Relaxed point defects in In2TiO5 (Pnma)

Each is one defect in a periodic cell, named by the atoms that it adds and removes. Nearby atoms may have rearranged, and its site needn't be the most stable one. Unless it was free, the lattice is the bulk crystal's, which may come from another functional.

V in place of one In atom (In31O80Ti16V, charge -2, atomic moments summing to 1.9 μB), loosely relaxed in r2SCAN:
128
Lattice="7.2769 -7.0006 0 7.2769 7.0006 0 0 0 14.9539" pbc="T T T"
O 6.154 -2.637 0.056
O 6.154 0.876 0.065
O 13.422 0.878 0.058
O 6.156 4.388 0.055
O 4.178 -0.882 0.694
O 11.419 -0.877 0.669
O 4.181 2.635 0.694
O 11.415 2.631 0.668
Ti 11.699 0.877 1.137
Ti 4.444 -2.625 1.156
In 8.004 -2.629 1.242
Ti 11.722 -2.622 1.157
Ti 4.427 0.876 1.158
In 8.002 0.873 1.246
In 8.004 4.379 1.244
In 7.988 -6.125 1.259
O 9.989 -2.626 2.218
O 2.708 0.875 2.223
O 9.985 0.875 2.218
O 9.988 4.373 2.218
O 7.727 -4.371 2.624
O 7.725 -0.878 2.622
O 7.725 2.626 2.621
O 7.725 6.124 2.624
O 5.403 -2.629 2.701
O 5.398 0.874 2.704
O 12.674 0.876 2.681
O 5.403 4.377 2.701
In 9.672 -4.373 3.576
In 2.394 -0.879 3.575
In 9.67 -0.874 3.576
In 9.669 2.622 3.577
In 6.029 -4.377 3.891
In 6.039 -0.875 3.905
In 13.305 -0.874 3.891
In 6.039 2.623 3.906
O 9.047 -2.623 4.78
O 11.366 -0.867 4.848
O 1.762 0.875 4.765
O 9.023 0.873 4.77
O 9.047 4.371 4.781
O 4.089 -0.885 4.852
O 4.09 2.631 4.852
O 11.366 2.614 4.851
O 13.632 0.876 5.236
O 6.35 -2.641 5.261
O 6.342 0.873 5.261
O 6.352 4.39 5.259
In 4.355 -2.628 6.232
In 11.635 -2.622 6.231
In 4.37 0.873 6.228
Ti 8.063 -6.125 6.302
Ti 8.077 -2.629 6.323
Ti 8.086 0.873 6.33
In 11.675 0.873 6.264
Ti 8.075 4.379 6.322
O 7.832 -4.381 6.813
O 7.779 -0.88 6.786
O 7.782 2.627 6.785
O 7.831 6.132 6.811
O 9.788 -2.625 7.422
O 2.532 0.873 7.395
O 9.794 0.874 7.413
O 9.787 4.374 7.423
O 4.757 -4.352 7.544
O 4.774 -0.883 7.547
O 12.035 -0.899 7.542
O 4.773 2.63 7.544
O 6.664 -6.126 8.071
O 6.789 -2.64 8.194
O 6.773 0.873 8.175
O 6.785 4.385 8.187
Ti 6.484 -0.882 8.638
Ti 6.483 2.628 8.635
Ti 6.525 -4.393 8.673
In 2.902 -0.854 8.741
In 2.899 2.604 8.741
Ti 6.534 6.14 8.672
In 10.215 -0.884 8.753
In 10.21 2.634 8.753
O 8.196 -4.445 9.73
O 8.215 -0.877 9.7
O 0.922 -0.814 9.724
O 8.214 2.626 9.699
O 3.177 -2.598 10.116
O 10.455 -2.648 10.114
O 3.164 0.876 10.1
O 10.475 0.877 10.109
O 5.476 -4.356 10.164
O 5.517 -0.869 10.179
O 12.759 -0.894 10.162
O 5.517 2.619 10.178
In 8.517 -2.655 11.049
In 8.523 0.875 11.05
In 8.517 4.406 11.047
V 1.291 0.877 11.078
In 4.873 -2.62 11.38
In 4.849 0.876 11.365
In 12.197 0.876 11.367
In 4.875 4.372 11.377
O 9.128 -4.442 12.245
O 9.148 -0.881 12.249
O 1.844 -0.796 12.243
O 9.148 2.633 12.249
O 6.832 -6.124 12.305
O 6.826 -2.627 12.323
O 6.819 0.874 12.32
O 6.829 4.378 12.323
O 4.57 -4.375 12.731
O 4.56 -0.867 12.727
O 11.848 -0.873 12.731
O 4.564 2.622 12.727
In 6.578 -4.402 13.663
In 6.543 -0.873 13.695
In 6.546 2.623 13.694
In 6.576 6.155 13.664
Ti 10.122 -0.883 13.782
Ti 2.812 -0.85 13.761
Ti 2.821 2.605 13.762
Ti 10.121 2.633 13.782
O 3.091 -2.606 14.234
O 10.374 -2.641 14.239
O 3.137 0.876 14.321
O 10.375 0.875 14.272
O 8.396 -4.384 14.892
O 1.116 -0.867 14.892
O 8.392 -0.88 14.881
O 8.391 2.628 14.883

V in place of one In atom (In31O80Ti16V, charge -1, atomic moments summing to 2.7 μB), loosely relaxed in r2SCAN:
128
Lattice="7.2769 -7.0006 0 7.2769 7.0006 0 0 0 14.9539" pbc="T T T"
O 6.167 -2.642 0.069
O 6.154 0.876 0.078
O 13.475 0.876 0.124
O 6.167 4.394 0.069
O 4.184 -0.887 0.68
O 11.455 -0.866 0.651
O 4.184 2.64 0.68
O 11.454 2.618 0.651
V 8.029 -6.122 1.245
In 8.01 -2.652 1.248
Ti 4.432 -2.636 1.16
Ti 11.707 -2.612 1.162
Ti 4.399 0.877 1.162
In 8.017 0.875 1.23
Ti 11.749 0.875 1.156
In 8.008 4.405 1.249
O 9.991 -2.612 2.22
O 2.665 0.876 2.171
O 9.978 0.874 2.206
O 9.99 4.362 2.218
O 7.726 -4.399 2.595
O 7.72 -0.875 2.616
O 7.72 2.626 2.616
O 7.725 6.154 2.595
O 5.398 -2.637 2.7
O 5.356 0.876 2.713
O 5.399 4.389 2.701
O 12.604 0.876 2.75
In 9.656 -4.392 3.547
In 2.379 -0.859 3.545
In 9.661 -0.87 3.571
In 9.663 2.621 3.569
In 6.051 -4.379 3.881
In 6.027 -0.875 3.879
In 13.328 -0.869 3.881
In 6.029 2.625 3.879
O 9.035 -2.63 4.764
O 4.082 -0.881 4.838
O 11.365 -0.877 4.848
O 1.782 0.876 4.784
O 9.043 0.876 4.775
O 4.083 2.631 4.838
O 11.366 2.626 4.848
O 9.034 4.381 4.763
O 6.343 0.875 5.248
O 6.346 -2.626 5.251
O 13.636 0.876 5.254
O 6.346 4.378 5.251
In 4.365 -2.628 6.212
In 11.643 -2.622 6.212
In 4.349 0.876 6.201
In 11.64 0.875 6.21
Ti 8.075 -6.124 6.314
Ti 8.073 -2.625 6.302
Ti 8.064 0.878 6.309
Ti 8.073 4.379 6.302
O 7.81 -4.373 6.804
O 7.808 -0.876 6.791
O 7.806 2.63 6.792
O 7.81 6.127 6.804
O 9.8 -2.624 7.404
O 2.521 0.876 7.418
O 9.795 0.876 7.407
O 9.799 4.374 7.404
O 4.76 -4.38 7.541
O 4.757 -0.872 7.533
O 12.037 -0.869 7.542
O 4.757 2.623 7.534
O 6.756 0.875 8.146
O 6.754 -6.126 8.158
O 6.744 -2.625 8.154
O 6.743 4.374 8.154
Ti 6.483 -4.376 8.637
Ti 6.479 -0.874 8.636
Ti 6.48 2.622 8.637
Ti 6.483 6.124 8.637
In 2.917 -0.876 8.731
In 10.188 -0.874 8.725
In 2.916 2.628 8.731
In 10.188 2.627 8.725
O 8.208 -4.374 9.701
O 0.932 -0.877 9.7
O 8.205 -0.874 9.696
O 8.205 2.625 9.697
O 3.194 -2.625 10.099
O 10.471 -2.623 10.099
O 3.195 0.877 10.106
O 10.466 0.876 10.095
O 5.516 -4.376 10.179
O 5.511 -0.868 10.173
O 12.793 -0.872 10.179
O 5.512 2.62 10.174
In 8.528 -2.628 11.066
In 1.252 0.875 11.061
In 8.521 0.875 11.063
In 8.529 4.379 11.067
In 4.892 -2.628 11.384
In 4.876 0.877 11.399
In 12.158 0.876 11.381
In 4.892 4.381 11.384
O 9.164 -0.874 12.24
O 9.165 2.624 12.241
O 6.827 -6.126 12.335
O 9.15 -4.381 12.261
O 6.835 -2.63 12.336
O 1.874 -0.869 12.26
O 6.823 0.876 12.337
O 6.836 4.382 12.335
O 4.57 -4.381 12.738
O 4.567 -0.901 12.728
O 11.847 -0.868 12.738
O 4.568 2.655 12.728
In 6.564 -4.398 13.733
In 6.533 -0.881 13.719
In 6.536 2.634 13.719
In 6.562 6.149 13.734
Ti 2.817 -0.869 13.824
Ti 10.123 -0.878 13.79
Ti 2.819 2.619 13.823
Ti 10.124 2.625 13.79
O 3.231 0.875 14.228
O 3.082 -2.625 14.287
O 10.358 -2.627 14.29
O 10.343 0.874 14.278
O 8.417 -4.443 14.911
O 8.387 -0.888 14.881
O 1.139 -0.807 14.91
O 8.388 2.638 14.881

V in place of one In atom (In31O80Ti16V, charge +1, atomic moments summing to 0.9 μB), loosely relaxed in r2SCAN:
128
Lattice="7.2769 -7.0006 0 7.2769 7.0006 0 0 0 14.9539" pbc="T T T"
O 6.172 -2.593 0.075
O 6.16 0.876 0.074
O 6.173 4.343 0.074
O 11.49 -0.885 0.641
O 11.489 2.638 0.641
O 4.156 -0.88 0.668
O 4.156 2.633 0.667
Ti 11.676 0.877 1.147
In 8.005 -6.126 1.234
Ti 4.437 -2.617 1.177
Ti 11.717 -2.63 1.177
Ti 4.432 0.878 1.169
In 8.019 -2.616 1.252
In 7.998 0.875 1.269
In 8.018 4.364 1.251
O 9.998 -2.613 2.222
O 2.708 0.876 2.223
O 10.006 0.875 2.22
O 9.996 4.363 2.222
O 7.738 -4.371 2.603
O 7.736 -0.872 2.634
O 12.717 0.875 2.646
O 7.735 2.621 2.634
O 7.738 6.12 2.602
O 5.412 -2.616 2.705
O 5.406 0.875 2.705
O 5.413 4.366 2.705
In 9.673 -4.377 3.586
In 2.395 -0.873 3.586
In 9.668 -0.875 3.603
In 9.667 2.624 3.603
In 6.031 -4.378 3.878
In 6.042 -0.873 3.918
In 13.307 -0.873 3.878
In 6.042 2.621 3.919
O 9.053 -2.631 4.793
O 1.781 0.875 4.794
O 9.024 0.874 4.783
O 9.054 4.38 4.793
O 4.095 -0.882 4.862
O 11.375 -0.861 4.851
O 4.095 2.631 4.861
O 11.375 2.609 4.851
O 6.368 -6.126 5.234
O 6.355 -2.65 5.268
O 6.343 0.874 5.272
O 6.357 4.4 5.267
In 4.356 -2.631 6.23
In 11.634 -2.623 6.229
In 4.363 0.875 6.234
Ti 8.049 -6.125 6.311
Ti 8.072 -2.632 6.329
Ti 8.083 0.874 6.343
In 11.673 0.874 6.256
Ti 8.072 4.383 6.329
O 7.772 -0.884 6.802
O 7.773 2.633 6.802
O 7.855 -4.384 6.859
O 7.858 6.134 6.86
O 9.791 -2.627 7.436
O 2.54 0.875 7.448
O 9.794 0.874 7.413
O 9.791 4.378 7.437
O 4.748 -4.353 7.547
O 12.027 -0.899 7.547
O 4.767 -0.882 7.56
O 4.767 2.632 7.56
O 6.647 -6.126 8.063
O 6.803 -2.649 8.231
O 6.791 0.875 8.206
O 6.804 4.399 8.232
Ti 6.477 -0.88 8.644
Ti 6.477 2.628 8.644
Ti 6.486 -4.398 8.656
In 2.881 -0.855 8.74
In 10.189 -0.886 8.745
In 2.882 2.606 8.739
In 10.187 2.636 8.745
Ti 6.489 6.147 8.658
O 8.202 -0.897 9.721
O 8.202 2.648 9.722
O 8.168 -4.548 9.81
O 0.892 -0.698 9.812
O 10.432 -2.677 10.125
O 3.154 -2.572 10.125
O 10.446 0.876 10.094
O 5.45 -4.361 10.158
O 5.489 -0.857 10.184
O 12.727 -0.889 10.158
O 3.07 0.877 10.206
O 5.489 2.608 10.184
In 8.511 0.875 11.048
In 8.512 -2.667 11.06
V 1.279 0.88 11.14
In 8.513 4.42 11.06
In 12.161 0.876 11.334
In 4.885 -2.621 11.369
In 4.864 0.876 11.378
In 4.885 4.372 11.37
O 6.986 -6.124 12.097
O 9.183 -4.588 12.195
O 9.159 -0.888 12.248
O 1.906 -0.655 12.195
O 9.158 2.64 12.248
O 6.841 -2.648 12.337
O 6.825 0.876 12.336
O 6.842 4.4 12.336
O 4.604 -4.411 12.715
O 4.569 -0.877 12.733
O 11.88 -0.838 12.715
O 4.57 2.628 12.734
In 6.517 -4.341 13.738
In 6.56 -0.863 13.708
In 6.562 2.615 13.707
In 6.516 6.091 13.738
Ti 10.116 -0.873 13.786
Ti 2.86 -0.848 13.786
Ti 2.861 2.599 13.787
Ti 10.117 2.623 13.786
O 3.099 -2.613 14.212
O 10.376 -2.635 14.212
O 3.134 0.876 14.333
O 10.401 0.875 14.281
O 8.398 -4.367 14.841
O 1.12 -0.882 14.841
O 8.414 -0.865 14.891
O 13.458 0.875 14.931
O 8.415 2.615 14.891

P in place of one O atom (In32O79PTi16, charge -1), loosely relaxed in r2SCAN:
128
Lattice="7.2769 -7.0006 0 7.2769 7.0006 0 0 0 14.9539" pbc="T T T"
O 6.167 -2.641 0.102
O 6.161 0.874 0.075
O 13.432 0.874 0.064
O 6.167 4.389 0.101
O 4.18 -0.878 0.691
O 11.452 -0.872 0.677
O 4.181 2.63 0.691
O 11.452 2.623 0.678
Ti 4.422 -2.626 1.17
Ti 11.7 -2.621 1.17
Ti 4.428 0.876 1.155
Ti 11.703 0.876 1.157
In 8.002 -6.126 1.262
In 8.02 -2.635 1.259
In 8.004 0.873 1.257
In 8.017 4.382 1.261
O 9.986 -2.624 2.229
O 2.715 0.874 2.209
O 9.985 0.874 2.226
O 9.984 4.371 2.229
O 7.719 -4.369 2.616
O 7.721 -0.876 2.624
O 7.72 2.622 2.625
O 7.721 6.118 2.616
O 5.389 -2.631 2.71
O 5.403 0.873 2.693
O 12.686 0.874 2.69
O 5.391 4.38 2.709
In 9.662 -4.381 3.584
In 2.386 -0.872 3.584
In 9.657 -0.879 3.583
In 9.656 2.625 3.584
In 6.027 -4.389 3.885
In 6.015 -0.874 3.881
In 13.307 -0.863 3.886
In 6.014 2.62 3.881
O 1.656 0.874 4.67
O 9.019 -2.626 4.756
O 4.085 -0.877 4.838
O 11.361 -0.879 4.831
O 9.054 0.873 4.775
O 4.085 2.623 4.837
O 11.359 2.627 4.831
O 9.019 4.374 4.758
O 6.347 -2.639 5.224
O 6.361 0.873 5.226
O 6.346 4.385 5.222
O 13.592 0.876 5.253
In 4.38 -2.643 6.205
In 11.66 -2.609 6.205
In 11.625 0.875 6.204
Ti 8.091 -6.126 6.289
Ti 8.029 -2.619 6.292
In 4.435 0.873 6.263
Ti 8.08 0.874 6.319
Ti 8.026 4.367 6.292
O 7.858 -4.371 6.806
O 7.797 -0.869 6.778
O 7.796 2.617 6.779
O 7.845 6.12 6.8
O 2.519 0.868 7.202
O 9.794 -2.557 7.364
O 9.793 0.874 7.403
O 9.79 4.308 7.364
O 4.757 -4.395 7.514
O 4.777 -0.928 7.501
O 12.035 -0.855 7.513
O 4.775 2.675 7.5
O 6.715 -2.634 8.067
O 6.673 0.874 8.125
O 6.712 4.382 8.068
O 6.801 -6.125 8.179
Ti 6.478 -4.37 8.645
In 10.075 -4.234 8.588
In 2.804 -1.021 8.592
Ti 6.48 -0.896 8.623
Ti 6.477 2.644 8.622
Ti 6.48 6.119 8.643
In 10.23 -0.851 8.743
In 10.227 2.598 8.741
O 8.09 -4.225 9.716
O 8.243 -0.842 9.657
O 8.243 2.591 9.657
O 8.092 5.974 9.714
P 3.271 0.876 10.027
O 3.183 -2.701 10.107
O 10.46 -2.553 10.107
O 10.469 0.875 10.111
O 5.452 -4.403 10.16
O 5.688 -0.994 10.233
O 12.73 -0.849 10.159
O 5.689 2.742 10.234
In 8.53 0.874 11.03
In 8.508 -2.572 11.057
In 1.146 0.874 11.114
In 8.507 4.32 11.057
In 4.885 -2.642 11.369
In 12.141 0.874 11.383
In 4.887 4.39 11.369
In 5.048 0.875 11.535
O 9.115 -4.283 12.308
O 1.838 -0.97 12.306
O 9.153 -0.857 12.264
O 9.151 2.605 12.266
O 6.798 -6.126 12.355
O 6.828 -2.64 12.37
O 6.907 0.874 12.409
O 6.828 4.388 12.37
O 4.569 -4.384 12.752
O 4.601 -0.936 12.791
O 11.846 -0.869 12.752
O 4.602 2.684 12.792
In 6.561 -4.366 13.723
In 6.563 -0.913 13.75
In 6.566 2.66 13.75
In 6.561 6.115 13.723
Ti 2.849 -0.892 13.79
Ti 10.13 -0.877 13.798
Ti 2.85 2.637 13.791
Ti 10.13 2.622 13.799
O 3.133 0.873 14.242
O 3.089 -2.639 14.324
O 10.365 -2.615 14.325
O 10.371 0.873 14.303
O 8.403 -4.393 14.913
O 1.126 -0.86 14.913
O 8.399 -0.879 14.908
O 8.399 2.627 14.909

P in place of one O atom (In32O79PTi16, charge +1), loosely relaxed in r2SCAN:
128
Lattice="7.2769 -7.0006 0 7.2769 7.0006 0 0 0 14.9539" pbc="T T T"
O 6.18 -2.604 0.106
O 6.162 0.852 0.071
O 13.448 0.862 0.123
O 6.183 4.382 0.096
O 4.129 -0.877 0.63
O 11.467 -0.874 0.687
O 4.205 2.615 0.703
O 11.504 2.634 0.669
In 8.064 -6.133 1.212
Ti 4.449 -2.633 1.183
Ti 11.713 -2.628 1.176
Ti 4.459 0.883 1.161
Ti 11.72 0.875 1.184
In 8.064 4.382 1.214
In 8.028 -2.639 1.275
In 7.991 0.874 1.288
O 2.736 -2.628 2.233
O 10 -2.631 2.233
O 2.737 0.864 2.238
O 9.994 0.886 2.225
O 7.753 -4.406 2.633
O 7.736 -0.883 2.635
O 7.736 2.64 2.618
O 7.763 6.137 2.589
O 5.415 -2.63 2.711
O 5.434 0.856 2.684
O 12.664 0.886 2.744
O 5.405 4.392 2.705
In 9.687 -4.381 3.59
In 2.401 -0.874 3.592
In 9.679 -0.878 3.575
In 9.671 2.625 3.588
In 6.061 -4.387 3.906
In 6.043 -0.877 3.903
In 13.338 -0.858 3.86
In 6.025 2.629 3.861
O 8.99 -2.631 4.74
O 4.105 -0.883 4.841
O 11.387 -0.882 4.82
O 9.046 0.871 4.772
O 4.109 2.656 4.832
O 9.042 4.378 4.766
O 1.868 0.873 4.887
O 11.381 2.618 4.864
O 6.341 -2.642 5.243
O 6.338 0.896 5.228
O 6.389 4.398 5.191
O 6.41 -6.141 5.293
In 4.395 -2.632 6.222
In 11.749 -2.577 6.234
In 4.312 0.874 6.215
In 11.602 0.853 6.155
Ti 8.065 -2.602 6.287
Ti 8.021 0.876 6.284
Ti 8.035 4.36 6.281
Ti 8.102 -6.135 6.381
O 7.78 -4.362 6.843
O 7.77 -0.871 6.774
O 7.834 2.625 6.827
O 7.888 6.107 6.857
O 9.823 -2.502 7.306
O 9.77 0.869 7.378
O 9.824 4.279 7.361
O 4.694 -0.879 7.522
O 12.067 -0.768 7.516
O 4.679 2.613 7.48
O 4.785 -4.477 7.567
O 2.518 0.929 7.571
O 6.484 4.333 7.935
O 6.625 0.885 8.045
O 6.595 -2.594 8.078
O 7.034 -6.144 8.431
Ti 6.448 -4.367 8.504
In 10.156 -4.169 8.589
Ti 6.438 -0.854 8.619
Ti 6.429 2.623 8.595
In 2.821 -1.046 8.655
In 10.236 -0.811 8.701
In 10.113 2.557 8.675
Ti 6.523 6.07 8.67
O 8.283 -4.004 9.549
O 8.207 -0.807 9.637
O 8.066 5.58 9.585
O 8.101 2.549 9.671
O 3.263 -2.888 10.103
O 10.518 -2.527 10.057
O 10.45 0.893 10.097
O 5.367 2.58 10.114
O 5.572 -0.885 10.207
O 12.78 -0.833 10.189
O 5.822 -4.516 10.267
In 7.93 -5.572 10.873
P 2.679 0.092 10.881
In 8.564 -2.444 11.049
In 8.49 0.863 11.042
In 8.547 4.199 11.068
In 4.954 -2.674 11.343
In 12.071 0.854 11.425
In 4.929 4.391 11.351
In 4.929 0.914 11.476
O 2.2 -0.981 12.042
O 9.111 -4.174 12.239
O 6.855 -2.625 12.34
O 9.142 -0.796 12.298
O 9.147 2.539 12.273
O 6.736 -6.123 12.445
O 6.825 0.898 12.363
O 6.871 4.38 12.354
O 4.547 -4.359 12.736
O 4.654 -0.997 12.844
O 11.826 -0.907 12.752
O 4.585 2.722 12.767
In 6.627 -0.892 13.711
In 6.543 2.641 13.747
Ti 2.814 2.668 13.74
In 6.517 6.114 13.747
In 6.495 -4.353 13.779
Ti 10.134 -0.877 13.849
Ti 10.117 2.599 13.817
Ti 3.016 -0.892 13.877
O 3.108 0.904 14.208
O 3.021 -2.66 14.34
O 10.37 -2.624 14.345
O 10.441 0.873 14.317
O 1.157 -0.866 14.792
O 8.393 -4.378 14.884
O 8.425 -0.867 14.927
O 8.396 2.587 14.9

P in place of one O atom (In32O79PTi16, charge +3), loosely relaxed in r2SCAN:
128
Lattice="7.2769 -7.0006 0 7.2769 7.0006 0 0 0 14.9539" pbc="T T T"
O 6.157 -2.619 0.065
O 6.162 0.884 0.066
O 13.444 0.882 0.094
O 6.155 4.37 0.068
O 4.147 -0.846 0.619
O 11.457 -0.878 0.723
O 4.13 2.602 0.658
O 11.422 2.645 0.682
Ti 4.421 -2.595 1.117
Ti 11.708 -2.636 1.142
Ti 11.712 0.882 1.147
In 8.039 -6.127 1.244
Ti 4.452 0.875 1.172
In 8.009 4.397 1.246
In 8.012 -2.624 1.259
In 8.007 0.879 1.254
O 2.718 -2.593 2.211
O 10.001 -2.634 2.231
O 9.984 0.886 2.219
O 2.724 0.872 2.269
O 7.761 -0.876 2.619
O 7.758 2.643 2.615
O 7.748 6.155 2.638
O 7.763 -4.39 2.652
O 5.414 -2.594 2.654
O 5.434 0.891 2.692
O 12.665 0.88 2.699
O 5.423 4.353 2.686
In 9.697 -0.863 3.541
In 9.692 2.645 3.529
In 9.708 -4.368 3.577
In 2.401 -0.868 3.586
In 6.002 -4.339 3.783
In 6.059 -0.883 3.84
In 13.272 -0.905 3.819
In 6.1 2.67 3.882
O 9.122 -2.613 4.813
O 4.128 -0.898 4.792
O 11.368 -0.866 4.833
O 9.125 0.896 4.816
O 4.168 2.648 4.803
O 11.387 2.641 4.792
O 9.042 4.379 4.786
O 1.973 0.915 5.02
O 6.405 -2.646 5.212
O 6.419 0.872 5.196
O 13.59 0.861 5.177
O 6.377 4.484 5.313
In 4.434 0.87 6.073
In 11.517 0.899 6.147
Ti 7.84 -6.018 6.198
In 4.395 -2.66 6.165
In 11.58 -2.644 6.177
Ti 8.074 -2.608 6.283
Ti 8.073 0.89 6.29
Ti 8.145 4.337 6.35
O 7.899 -4.356 6.831
O 7.745 2.632 6.787
O 7.816 -0.865 6.855
O 0.983 -0.79 6.95
O 4.909 -0.835 7.34
O 9.745 0.871 7.435
O 9.854 4.208 7.389
O 4.753 -4.407 7.493
O 9.782 -2.615 7.458
O 11.901 -0.879 7.507
O 4.61 2.507 7.508
O 6.566 -6.16 7.925
O 6.663 -2.654 8.119
O 6.729 4.469 8.115
P 1.673 -0.015 8.212
O 6.732 0.921 8.192
Ti 6.46 -4.402 8.623
Ti 6.607 -0.87 8.558
Ti 13.452 -0.85 8.608
Ti 6.484 2.671 8.646
In 10.101 -0.865 8.738
In 10.191 2.554 8.731
In 2.95 2.74 8.866
In 3.601 -1.166 8.968
O 0.783 -0.479 9.488
O 8.178 -4.358 9.694
O 8.14 -0.876 9.732
O 8.156 2.662 9.716
O 5.404 -0.94 10.065
O 10.431 0.857 10.113
O 5.442 2.709 10.125
O 5.504 -4.424 10.159
O 3.187 -2.792 10.215
O 10.43 -2.544 10.159
O 12.726 -0.868 10.218
O 3.183 0.995 10.169
In 8.497 -2.605 11.107
In 8.514 0.875 11.098
In 1.266 0.977 11.168
In 8.539 4.276 11.163
In 4.878 0.913 11.388
In 12.124 0.883 11.432
In 4.841 4.386 11.45
In 4.91 -2.691 11.467
O 1.866 -0.899 12.144
O 9.149 -4.296 12.287
O 9.135 -0.858 12.273
O 6.793 0.877 12.311
O 9.144 2.563 12.301
O 6.815 4.38 12.335
O 6.819 -6.118 12.359
O 6.819 -2.62 12.362
O 4.561 -0.87 12.692
O 4.569 2.64 12.749
O 11.833 -0.863 12.759
O 11.845 2.599 12.765
In 6.552 -4.382 13.746
Ti 2.825 -0.873 13.745
In 6.528 -0.864 13.722
In 6.547 2.627 13.72
In 6.526 6.134 13.727
Ti 10.093 -0.869 13.823
Ti 2.848 2.644 13.835
Ti 10.114 2.613 13.858
O 3.126 -2.614 14.236
O 3.049 0.869 14.21
O 10.416 -2.605 14.307
O 10.41 0.866 14.316
O 8.404 -4.363 14.914
O 1.12 -0.882 14.857
O 8.389 -0.872 14.893
O 8.401 2.635 14.901

P in place of one O atom (In32O79PTi16, atomic moments summing to 0.7 μB), loosely relaxed in r2SCAN:
128
Lattice="7.2769 -7.0006 0 7.2769 7.0006 0 0 0 14.9539" pbc="T T T"
O 6.173 -2.645 0.104
O 6.161 0.872 0.077
O 13.43 0.874 0.079
O 6.173 4.391 0.103
O 4.172 -0.881 0.686
O 11.448 -0.877 0.666
O 4.174 2.631 0.686
O 11.448 2.627 0.667
In 8.011 -6.127 1.249
Ti 4.424 -2.625 1.172
Ti 11.701 -2.624 1.172
Ti 4.438 0.875 1.152
Ti 11.688 0.876 1.158
In 8.027 -2.64 1.257
In 7.995 0.873 1.266
In 8.026 4.387 1.257
O 9.989 -2.627 2.228
O 2.717 0.874 2.211
O 9.979 0.874 2.224
O 9.989 4.374 2.229
O 7.725 -4.377 2.607
O 7.722 -0.881 2.628
O 7.721 2.627 2.627
O 7.726 6.124 2.608
O 5.39 -2.629 2.711
O 5.407 0.873 2.693
O 12.67 0.873 2.694
O 5.391 4.377 2.711
In 9.666 -4.384 3.582
In 2.39 -0.87 3.582
In 9.658 -0.879 3.581
In 9.656 2.626 3.581
In 6.027 -4.391 3.87
In 6.017 -0.874 3.881
In 13.305 -0.862 3.871
In 6.016 2.62 3.881
O 1.682 0.874 4.701
O 9.022 -2.629 4.757
O 4.088 -0.876 4.848
O 11.363 -0.875 4.829
O 9.057 0.873 4.782
O 4.089 2.623 4.849
O 11.363 2.623 4.829
O 9.02 4.376 4.76
O 6.346 -2.653 5.234
O 6.359 0.873 5.227
O 6.345 4.399 5.234
O 13.605 0.875 5.261
In 4.37 -2.645 6.195
In 11.647 -2.607 6.196
In 11.608 0.875 6.189
Ti 8.07 -6.125 6.288
Ti 8.026 -2.611 6.285
In 4.437 0.873 6.266
Ti 8.074 0.874 6.317
Ti 8.024 4.359 6.287
O 7.911 -4.366 6.835
O 7.771 -0.868 6.784
O 7.769 2.615 6.785
O 7.901 6.115 6.831
O 2.533 0.873 7.254
O 9.792 -2.527 7.357
O 9.787 0.874 7.407
O 9.79 4.28 7.359
O 4.759 -4.399 7.512
O 4.758 -0.937 7.526
O 12.038 -0.85 7.512
O 4.754 2.684 7.528
O 6.787 -6.123 8.147
O 6.739 -2.643 8.113
O 6.658 0.874 8.134
O 6.737 4.393 8.117
Ti 6.438 -4.378 8.628
In 10.025 -4.235 8.558
In 2.759 -1.015 8.564
Ti 6.478 -0.893 8.641
Ti 6.474 2.64 8.64
Ti 6.44 6.131 8.627
In 10.214 -0.849 8.74
In 10.211 2.597 8.739
O 8.105 -4.323 9.732
O 8.232 -0.854 9.672
O 8.229 2.605 9.672
O 8.107 6.075 9.731
P 3.362 0.873 9.974
O 3.177 -2.68 10.091
O 10.455 -2.573 10.091
O 10.457 0.875 10.108
O 5.453 -4.406 10.162
O 5.664 -0.952 10.245
O 12.73 -0.845 10.161
O 5.66 2.697 10.245
In 8.525 0.875 11.041
In 8.526 -2.605 11.063
In 1.08 0.877 11.066
In 8.525 4.356 11.063
In 4.891 -2.635 11.365
In 12.112 0.875 11.4
In 4.891 4.382 11.363
In 5.056 0.873 11.607
O 9.175 -4.4 12.236
O 1.899 -0.85 12.233
O 9.149 -0.874 12.26
O 9.148 2.623 12.26
O 6.765 -6.127 12.365
O 6.848 -2.663 12.36
O 6.931 0.873 12.44
O 6.847 4.41 12.359
O 4.559 -4.367 12.741
O 11.835 -0.886 12.739
O 4.623 -0.943 12.806
O 4.623 2.69 12.806
In 6.527 -4.374 13.737
In 6.525 6.122 13.738
Ti 2.854 -0.879 13.786
In 6.589 -0.925 13.757
Ti 10.122 -0.88 13.798
Ti 2.855 2.623 13.786
Ti 10.121 2.626 13.798
In 6.589 2.67 13.756
O 3.164 0.873 14.249
O 3.076 -2.626 14.297
O 10.353 -2.628 14.297
O 10.385 0.873 14.282
O 8.406 -4.396 14.877
O 1.129 -0.857 14.876
O 8.411 -0.88 14.917
O 8.41 2.626 14.918
